Relaxed structures from a DFT study of hexafluorobutadiene adsorbed on fluorinated monoclinic HfO2(001), with 7.6 bridging F per nm²

They can include metastable forms and reference structures, such as a clean host or a free molecule. Learned potentials proposed many of the starting structures, and made any amorphous part.

A slab (C4F22Hf32O56), relaxed in r2SCAN+rVV10 with the first 28 atoms held:
114
Lattice="10.179 0 0 0 10.3684 0 0 0 31" pbc="T T F"
F 4.031 1.17 5
F 9.121 1.17 5
F 4.032 6.354 5
F 9.121 6.354 5
O 4.256 3.743 5.235
O 9.346 3.743 5.235
O 4.256 8.927 5.235
O 9.346 8.927 5.235
F 1.398 0.967 5.609
F 6.487 0.967 5.609
F 1.398 6.151 5.609
F 6.488 6.151 5.609
Hf 3.034 4.912 6.149
Hf 8.123 4.912 6.149
Hf 3.034 10.096 6.149
Hf 8.123 10.096 6.149
Hf 0.001 2.387 6.374
Hf 5.09 2.387 6.374
Hf 0.001 7.572 6.374
Hf 5.09 7.572 6.374
O 1.676 3.53 6.748
O 6.765 3.53 6.748
O 1.676 8.714 6.748
O 6.765 8.714 6.748
O 3.606 1.24 7.465
O 8.695 1.24 7.466
O 3.606 6.424 7.466
O 8.695 6.424 7.465
O 4.037 3.888 7.771
O 9.13 3.89 7.771
O 4.039 9.073 7.764
O 9.124 9.071 7.767
O 0.852 1.599 8.259
O 5.943 1.597 8.265
O 0.852 6.781 8.268
O 5.945 6.779 8.26
Hf 2.454 2.78 8.668
Hf 7.551 2.778 8.665
Hf 2.463 7.956 8.659
Hf 7.549 7.955 8.663
Hf 4.703 0.228 9.111
Hf 9.794 0.225 9.104
Hf 4.712 5.406 9.11
Hf 9.809 5.407 9.129
O 6.369 4.227 9.447
O 1.266 9.397 9.439
O 1.276 4.223 9.464
O 6.348 9.388 9.455
O 8.227 1.32 10.049
O 3.138 1.331 10.052
O 3.143 6.506 10.056
O 8.22 6.513 10.09
O 8.708 3.845 10.342
O 3.624 3.859 10.348
O 3.611 9.024 10.328
O 8.698 9.03 10.339
O 0.406 0.956 10.929
O 5.494 6.133 10.947
O 5.475 0.939 10.954
O 0.382 6.129 10.974
Hf 7.146 4.95 11.294
Hf 2.075 4.958 11.327
Hf 2.047 10.12 11.269
Hf 7.134 10.13 11.277
Hf 4.293 2.421 11.732
Hf 9.406 2.393 11.721
Hf 4.265 7.556 11.722
Hf 9.348 7.58 11.749
O 5.968 3.52 12.086
O 0.836 3.567 12.127
O 0.78 8.759 12.11
O 5.899 8.741 12.152
O 2.705 1.289 12.622
O 7.818 1.273 12.621
O 2.698 6.504 12.64
O 7.755 6.442 12.763
O 3.195 3.94 12.947
O 8.312 3.922 12.913
O 3.143 9.128 12.888
O 8.217 9.104 12.921
O 10.175 1.642 13.636
O 5.049 1.668 13.637
O 5.043 6.839 13.613
O 10.127 6.83 13.628
Hf 1.724 2.75 13.992
Hf 6.753 2.736 13.982
Hf 1.651 7.959 13.987
Hf 6.638 8.007 14.001
Hf 3.694 0.267 14.227
Hf 8.819 0.257 14.241
Hf 8.941 5.346 14.236
Hf 3.72 5.496 14.466
F 5.434 9.576 14.64
F 5.408 4.147 14.698
F 0.341 4.166 14.738
F 0.275 9.387 14.775
O 2.466 1.383 15.181
O 7.601 1.418 15.165
O 2.253 6.546 15.151
F 7.813 3.987 15.34
O 7.684 6.617 15.317
F 2.807 9.11 15.346
F 2.756 3.926 15.431
F 7.788 9.156 15.35
F 5.545 7.562 16.105
F 9.261 5.743 16.526
C 4.782 6.346 16.464
C 7.993 6.447 16.625
F 8.312 7.573 17.25
C 5.728 5.541 17.292
F 3.859 6.831 17.34
C 7.057 5.579 17.405
F 5.077 4.629 18.013
F 7.681 4.753 18.247

A slab (C4F22Hf32O56), relaxed in r2SCAN+rVV10 with the first 28 atoms held:
114
Lattice="10.179 0 0 0 10.3684 0 0 0 31" pbc="T T F"
F 4.031 1.17 5
F 9.121 1.17 5
F 4.032 6.354 5
F 9.121 6.354 5
O 4.256 3.743 5.235
O 9.346 3.743 5.235
O 4.256 8.927 5.235
O 9.346 8.927 5.235
F 1.398 0.967 5.609
F 6.487 0.967 5.609
F 1.398 6.151 5.609
F 6.488 6.151 5.609
Hf 3.034 4.912 6.149
Hf 8.123 4.912 6.149
Hf 3.034 10.096 6.149
Hf 8.123 10.096 6.149
Hf 0.001 2.387 6.374
Hf 5.09 2.387 6.374
Hf 0.001 7.572 6.374
Hf 5.09 7.572 6.374
O 1.676 3.53 6.748
O 6.765 3.53 6.748
O 1.676 8.714 6.748
O 6.765 8.714 6.748
O 3.606 1.24 7.465
O 8.695 1.24 7.466
O 3.606 6.424 7.466
O 8.695 6.424 7.465
O 4.037 3.888 7.77
O 9.127 3.889 7.769
O 4.036 9.074 7.773
O 9.128 9.073 7.771
O 0.853 1.597 8.264
O 5.939 1.601 8.268
O 0.853 6.782 8.262
O 5.941 6.784 8.266
Hf 2.46 2.774 8.666
Hf 7.551 2.773 8.664
Hf 2.458 7.959 8.667
Hf 7.55 7.959 8.665
Hf 4.707 0.227 9.115
Hf 9.801 0.225 9.116
Hf 4.706 5.409 9.112
Hf 9.796 5.411 9.111
O 6.358 4.215 9.449
O 6.366 9.411 9.441
O 1.269 4.217 9.451
O 1.274 9.402 9.457
O 3.139 1.325 10.058
O 8.231 1.325 10.057
O 3.139 6.51 10.056
O 8.228 6.51 10.055
O 3.615 3.845 10.345
O 8.704 3.847 10.341
O 8.711 9.03 10.347
O 3.621 9.031 10.353
O 0.399 6.142 10.947
O 5.477 0.939 10.969
O 0.398 0.951 10.957
O 5.477 6.123 10.955
Hf 2.053 4.949 11.286
Hf 7.138 4.941 11.285
Hf 2.061 10.135 11.299
Hf 7.139 10.119 11.288
Hf 4.291 2.401 11.741
Hf 9.376 2.397 11.731
Hf 4.301 7.586 11.736
Hf 9.389 7.586 11.733
O 0.809 3.575 12.123
O 5.913 3.559 12.129
O 0.832 8.747 12.128
O 5.95 8.696 12.09
O 2.707 1.298 12.648
O 7.788 1.276 12.641
O 2.715 6.477 12.645
O 7.813 6.459 12.638
O 3.154 3.947 12.923
O 8.247 3.923 12.922
O 3.173 9.138 12.948
O 8.257 9.11 12.935
O 5.034 1.7 13.682
O 10.131 1.672 13.654
O 5.077 6.832 13.66
O 10.174 6.834 13.652
Hf 1.649 2.785 14.008
Hf 6.751 2.773 14.02
Hf 6.77 7.931 14.025
Hf 1.676 7.96 14.01
Hf 8.828 5.436 14.247
Hf 3.7 0.3 14.313
Hf 8.801 0.262 14.255
Hf 3.72 5.451 14.264
F 5.422 9.447 14.603
F 0.293 4.224 14.792
F 5.385 4.237 14.774
F 0.286 9.407 14.76
O 2.382 1.417 15.179
O 7.563 1.411 15.186
O 2.499 6.618 15.191
O 7.633 6.602 15.184
F 2.753 3.981 15.393
F 7.835 3.978 15.391
F 2.732 9.165 15.415
F 7.835 9.172 15.413
F 4.594 0.579 16.531
F 5.555 7.747 16.606
C 5.335 10.056 17.313
C 4.921 8.687 17.371
F 6.668 1.501 17.915
C 6.352 0.244 17.966
F 3.482 7.016 18.117
C 3.897 8.248 18.102
F 7.139 9.931 18.752
F 3.188 9.02 18.881

A slab (C4F22Hf32O56), relaxed in r2SCAN+rVV10 with the first 28 atoms held:
114
Lattice="10.179 0 0 0 10.3684 0 0 0 31" pbc="T T F"
F 4.031 1.17 5
F 9.121 1.17 5
F 4.032 6.354 5
F 9.121 6.354 5
O 4.256 3.743 5.235
O 9.346 3.743 5.235
O 4.256 8.927 5.235
O 9.346 8.927 5.235
F 1.398 0.967 5.609
F 6.487 0.967 5.609
F 1.398 6.151 5.609
F 6.488 6.151 5.609
Hf 3.034 4.912 6.149
Hf 8.123 4.912 6.149
Hf 3.034 10.096 6.149
Hf 8.123 10.096 6.149
Hf 0.001 2.387 6.374
Hf 5.09 2.387 6.374
Hf 0.001 7.572 6.374
Hf 5.09 7.572 6.374
O 1.676 3.53 6.748
O 6.765 3.53 6.748
O 1.676 8.714 6.748
O 6.765 8.714 6.748
O 3.606 1.24 7.465
O 8.695 1.24 7.466
O 3.606 6.424 7.466
O 8.695 6.424 7.465
O 4.036 3.889 7.773
O 9.128 3.889 7.771
O 4.037 9.073 7.77
O 9.127 9.074 7.769
O 0.852 1.598 8.263
O 5.942 1.598 8.264
O 0.853 6.781 8.264
O 5.941 6.783 8.265
Hf 2.458 2.776 8.668
Hf 7.55 2.774 8.665
Hf 2.461 7.958 8.666
Hf 7.549 7.958 8.664
Hf 4.707 0.226 9.112
Hf 9.795 0.227 9.113
Hf 4.707 5.41 9.114
Hf 9.802 5.409 9.115
O 6.362 4.22 9.447
O 1.27 9.403 9.449
O 1.272 4.216 9.46
O 6.358 9.4 9.45
O 3.139 1.326 10.055
O 8.228 1.325 10.055
O 3.139 6.509 10.056
O 8.23 6.509 10.056
O 8.71 3.845 10.345
O 3.616 9.028 10.345
O 8.703 9.032 10.343
O 3.618 3.848 10.355
O 5.481 0.947 10.954
O 0.398 0.956 10.951
O 0.396 6.134 10.958
O 5.482 6.13 10.959
Hf 7.141 4.94 11.286
Hf 2.06 4.951 11.303
Hf 2.053 10.132 11.284
Hf 7.138 10.127 11.287
Hf 4.295 2.402 11.739
Hf 9.391 2.404 11.737
Hf 4.293 7.581 11.738
Hf 9.375 7.582 11.73
O 5.929 3.541 12.109
O 0.832 3.564 12.137
O 5.915 8.741 12.126
O 0.815 8.751 12.115
O 2.709 1.292 12.642
O 7.81 1.28 12.638
O 2.717 6.478 12.643
O 7.788 6.465 12.641
O 8.256 3.934 12.925
O 3.153 9.128 12.921
O 8.249 9.116 12.928
O 3.172 3.948 12.954
O 10.133 6.855 13.649
O 5.069 1.648 13.656
O 10.157 1.664 13.669
O 5.049 6.86 13.678
Hf 1.672 2.777 14.026
Hf 6.764 2.763 14.008
Hf 1.648 7.965 13.997
Hf 6.755 7.956 14.021
Hf 3.716 0.265 14.257
Hf 8.808 0.264 14.26
Hf 8.8 5.45 14.26
Hf 3.717 5.463 14.317
F 5.386 4.187 14.711
F 5.388 9.426 14.749
F 0.286 4.233 14.778
F 0.295 9.416 14.773
O 2.483 1.414 15.186
O 7.581 1.42 15.184
O 2.377 6.581 15.157
O 7.577 6.61 15.188
F 2.733 3.974 15.426
F 7.828 3.985 15.392
F 2.768 9.141 15.399
F 7.832 9.17 15.398
F 4.611 5.89 16.503
F 4.985 8.398 17.298
C 3.832 6.395 17.544
F 0.991 6.922 17.654
C 4.108 7.644 17.902
C 2.823 5.524 18.052
C 1.519 5.805 18.082
F 3.222 4.317 18.5
F 0.619 4.996 18.574
F 3.514 8.261 18.887

A slab (C4F22Hf32O56), relaxed in r2SCAN+rVV10 with the first 28 atoms held:
114
Lattice="10.179 0 0 0 10.3684 0 0 0 31" pbc="T T F"
F 4.031 1.17 5
F 9.121 1.17 5
F 4.032 6.354 5
F 9.121 6.354 5
O 4.256 3.743 5.235
O 9.346 3.743 5.235
O 4.256 8.927 5.235
O 9.346 8.927 5.235
F 1.398 0.967 5.609
F 6.487 0.967 5.609
F 1.398 6.151 5.609
F 6.488 6.151 5.609
Hf 3.034 4.912 6.149
Hf 8.123 4.912 6.149
Hf 3.034 10.096 6.149
Hf 8.123 10.096 6.149
Hf 0.001 2.387 6.374
Hf 5.09 2.387 6.374
Hf 0.001 7.572 6.374
Hf 5.09 7.572 6.374
O 1.676 3.53 6.748
O 6.765 3.53 6.748
O 1.676 8.714 6.748
O 6.765 8.714 6.748
O 3.606 1.24 7.465
O 8.695 1.24 7.466
O 3.606 6.424 7.466
O 8.695 6.424 7.465
O 4.036 3.89 7.773
O 9.129 3.889 7.77
O 4.037 9.072 7.77
O 9.126 9.073 7.77
O 0.853 1.598 8.262
O 5.943 1.597 8.263
O 0.854 6.781 8.264
O 5.94 6.783 8.265
Hf 2.457 2.776 8.667
Hf 7.55 2.774 8.664
Hf 2.461 7.958 8.667
Hf 7.55 7.957 8.664
Hf 4.707 0.226 9.112
Hf 9.795 0.227 9.112
Hf 4.707 5.412 9.115
Hf 9.803 5.409 9.115
O 6.363 4.224 9.443
O 1.269 9.401 9.45
O 1.273 4.217 9.46
O 6.356 9.396 9.453
O 3.14 1.327 10.054
O 8.229 1.325 10.054
O 3.138 6.509 10.062
O 8.232 6.509 10.056
O 8.711 3.845 10.343
O 3.617 9.028 10.346
O 8.703 9.031 10.345
O 3.618 3.85 10.354
O 5.482 0.948 10.949
O 0.4 0.956 10.948
O 0.397 6.136 10.958
O 5.483 6.133 10.96
Hf 7.142 4.942 11.284
Hf 2.06 4.952 11.304
Hf 2.052 10.129 11.284
Hf 7.136 10.125 11.288
Hf 4.296 2.403 11.733
Hf 9.392 2.403 11.732
Hf 4.293 7.582 11.746
Hf 9.374 7.582 11.733
O 5.933 3.537 12.096
O 0.832 3.564 12.133
O 0.811 8.754 12.12
O 5.907 8.75 12.139
O 2.709 1.292 12.637
O 7.814 1.278 12.633
O 7.789 6.465 12.642
O 2.712 6.477 12.658
O 8.258 3.932 12.921
O 3.153 9.124 12.923
O 8.245 9.113 12.931
O 3.171 3.95 12.954
O 5.081 1.637 13.64
O 10.163 1.659 13.664
O 10.142 6.846 13.651
O 5.054 6.855 13.681
Hf 1.671 2.785 14.022
Hf 6.769 2.761 13.997
Hf 1.648 7.963 14.003
Hf 6.75 7.963 14.035
Hf 3.717 0.277 14.246
Hf 8.809 0.265 14.257
Hf 3.714 5.469 14.326
Hf 8.798 5.451 14.258
F 5.373 4.165 14.681
F 0.274 4.225 14.769
F 0.273 9.402 14.777
F 5.353 9.408 14.779
O 2.507 1.442 15.185
O 7.589 1.428 15.181
O 2.422 6.623 15.196
O 7.585 6.618 15.19
F 2.707 3.999 15.425
F 7.809 3.994 15.387
F 2.713 9.193 15.382
F 7.817 9.186 15.399
F 4.721 5.735 16.482
F 5.797 8.191 17.359
C 4.26 6.412 17.601
C 4.527 7.812 17.616
C 3.61 8.759 17.82
F 3.889 10.036 17.844
F 2.349 8.516 18.046
F 3.329 4.413 18.345
C 3.621 5.672 18.503
F 3.193 6.148 19.643

A slab (C4F22Hf32O56), relaxed in r2SCAN+rVV10 with the first 28 atoms held:
114
Lattice="10.179 0 0 0 10.3684 0 0 0 31" pbc="T T F"
F 4.031 1.17 5
F 9.121 1.17 5
F 4.032 6.354 5
F 9.121 6.354 5
O 4.256 3.743 5.235
O 9.346 3.743 5.235
O 4.256 8.927 5.235
O 9.346 8.927 5.235
F 1.398 0.967 5.609
F 6.487 0.967 5.609
F 1.398 6.151 5.609
F 6.488 6.151 5.609
Hf 3.034 4.912 6.149
Hf 8.123 4.912 6.149
Hf 3.034 10.096 6.149
Hf 8.123 10.096 6.149
Hf 0.001 2.387 6.374
Hf 5.09 2.387 6.374
Hf 0.001 7.572 6.374
Hf 5.09 7.572 6.374
O 1.676 3.53 6.748
O 6.765 3.53 6.748
O 1.676 8.714 6.748
O 6.765 8.714 6.748
O 3.606 1.24 7.465
O 8.695 1.24 7.466
O 3.606 6.424 7.466
O 8.695 6.424 7.465
O 4.038 3.886 7.761
O 9.128 3.887 7.763
O 4.039 9.075 7.775
O 9.127 9.073 7.774
O 0.855 1.594 8.264
O 5.937 1.6 8.276
O 0.854 6.782 8.258
O 5.942 6.787 8.26
Hf 2.463 2.769 8.66
Hf 7.553 2.773 8.659
Hf 2.458 7.961 8.663
Hf 7.544 7.967 8.673
Hf 4.723 0.218 9.135
Hf 9.802 0.222 9.114
Hf 4.71 5.406 9.097
Hf 9.787 5.415 9.106
O 1.259 4.21 9.441
O 6.359 4.217 9.435
O 1.279 9.409 9.455
O 6.374 9.414 9.464
O 3.138 6.502 10.043
O 3.128 1.324 10.094
O 8.232 1.317 10.055
O 8.223 6.513 10.053
O 3.609 3.839 10.318
O 8.693 3.837 10.327
O 3.618 9.026 10.352
O 8.722 9.038 10.359
O 0.394 6.143 10.928
O 5.488 6.133 10.93
O 0.398 0.946 10.963
O 5.465 0.925 10.991
Hf 2.053 4.971 11.241
Hf 7.137 4.939 11.273
Hf 2.049 10.125 11.302
Hf 7.178 10.14 11.346
Hf 4.267 2.391 11.737
Hf 9.316 2.36 11.727
Hf 4.329 7.585 11.722
Hf 9.389 7.602 11.744
O 0.773 3.598 12.126
O 5.862 3.573 12.101
O 0.895 8.683 12.097
O 5.959 8.717 12.106
O 7.741 1.339 12.623
O 2.746 6.465 12.616
O 7.816 6.467 12.627
O 2.638 1.271 12.768
O 3.122 3.941 12.865
O 8.224 3.94 12.89
O 3.225 9.127 12.943
O 8.305 9.13 12.975
O 10.103 1.681 13.631
O 0.021 6.76 13.624
O 5.099 6.819 13.633
O 4.97 1.683 13.663
Hf 1.554 2.843 13.875
Hf 6.734 2.748 13.987
Hf 1.691 7.89 13.991
Hf 6.827 7.935 13.986
Hf 3.757 5.428 14.217
Hf 8.804 5.419 14.239
Hf 3.784 0.194 14.293
Hf 8.855 0.302 14.607
F 5.396 9.368 14.648
F 0.311 9.218 14.674
F 0.29 4.227 14.785
F 5.37 4.209 14.776
O 7.319 1.354 15.162
O 2.545 6.561 15.176
O 7.59 6.561 15.172
O 2.334 1.397 15.339
F 2.744 3.881 15.294
F 7.863 3.915 15.351
F 7.769 9.096 15.45
F 2.719 9.176 15.401
F 9.763 0.705 16.238
F 4.501 0.584 16.43
C 2.478 1.612 16.633
F 1.515 2.288 17.206
C 3.547 1.189 17.31
C 3.859 1.169 18.69
F 4.943 1.854 19.116
F 2.067 10.186 19.335
C 3.113 0.548 19.61
F 3.334 0.631 20.893

A slab (C4F22Hf32O56), relaxed in r2SCAN+rVV10 with the first 28 atoms held:
114
Lattice="10.179 0 0 0 10.3684 0 0 0 31" pbc="T T F"
F 4.031 1.17 5
F 9.121 1.17 5
F 4.032 6.354 5
F 9.121 6.354 5
O 4.256 3.743 5.235
O 9.346 3.743 5.235
O 4.256 8.927 5.235
O 9.346 8.927 5.235
F 1.398 0.967 5.609
F 6.487 0.967 5.609
F 1.398 6.151 5.609
F 6.488 6.151 5.609
Hf 3.034 4.912 6.149
Hf 8.123 4.912 6.149
Hf 3.034 10.096 6.149
Hf 8.123 10.096 6.149
Hf 0.001 2.387 6.374
Hf 5.09 2.387 6.374
Hf 0.001 7.572 6.374
Hf 5.09 7.572 6.374
O 1.676 3.53 6.748
O 6.765 3.53 6.748
O 1.676 8.714 6.748
O 6.765 8.714 6.748
O 3.606 1.24 7.465
O 8.695 1.24 7.466
O 3.606 6.424 7.466
O 8.695 6.424 7.465
O 4.034 3.89 7.776
O 9.132 3.89 7.771
O 4.038 9.07 7.762
O 9.127 9.072 7.764
O 0.851 1.6 8.261
O 5.944 1.6 8.259
O 0.857 6.779 8.267
O 5.936 6.784 8.27
Hf 2.452 2.783 8.67
Hf 7.55 2.777 8.663
Hf 2.465 7.957 8.665
Hf 7.551 7.954 8.656
Hf 4.708 0.225 9.102
Hf 9.788 0.228 9.105
Hf 4.708 5.407 9.124
Hf 9.816 5.403 9.122
O 6.367 4.229 9.437
O 1.261 9.395 9.441
O 6.357 9.399 9.436
O 1.286 4.226 9.474
O 3.134 1.325 10.048
O 8.225 1.323 10.05
O 3.128 6.507 10.097
O 8.235 6.505 10.055
O 8.717 3.843 10.342
O 3.611 9.021 10.32
O 8.694 9.026 10.33
O 3.622 3.853 10.363
O 5.474 0.941 10.937
O 0.4 0.958 10.929
O 0.399 6.131 10.976
O 5.476 6.116 10.968
Hf 2.063 10.15 11.246
Hf 7.149 4.933 11.291
Hf 2.077 4.955 11.348
Hf 7.122 10.12 11.274
Hf 4.304 2.412 11.737
Hf 9.4 2.4 11.727
Hf 9.333 7.562 11.714
Hf 4.27 7.559 11.751
O 0.868 3.529 12.108
O 5.967 3.502 12.079
O 5.878 8.743 12.112
O 0.776 8.783 12.117
O 2.721 1.288 12.625
O 7.823 1.269 12.621
O 7.774 6.462 12.632
O 2.651 6.495 12.767
O 8.28 3.938 12.928
O 3.135 9.137 12.865
O 8.221 9.103 12.905
O 3.218 3.941 12.977
O 5.103 1.597 13.625
O 10.175 1.626 13.639
O 5.005 6.858 13.64
O 10.099 6.871 13.639
Hf 1.592 8.006 13.877
Hf 6.811 2.714 13.978
Hf 1.693 2.756 13.991
Hf 6.719 7.95 14.011
Hf 8.815 0.234 14.236
Hf 3.731 0.253 14.227
Hf 8.777 5.455 14.316
Hf 3.837 5.43 14.494
F 5.407 4.081 14.627
F 0.278 4.172 14.675
F 0.276 9.401 14.775
F 5.346 9.382 14.79
O 7.438 6.559 15.148
O 2.517 1.395 15.172
O 7.599 1.375 15.178
O 2.216 6.567 15.318
F 2.706 9.088 15.289
F 7.832 3.936 15.388
F 2.65 3.963 15.431
F 7.838 9.128 15.371
F 4.533 5.803 16.234
F 9.694 6.008 16.404
C 1.843 6.546 16.648
C 0.743 5.697 17.003
F 3.575 7.937 17.434
C 2.509 7.221 17.599
C 0.729 4.628 17.788
F 9.84 3.921 18.043
F 1.786 4.178 18.404
F 2.14 7.204 18.858
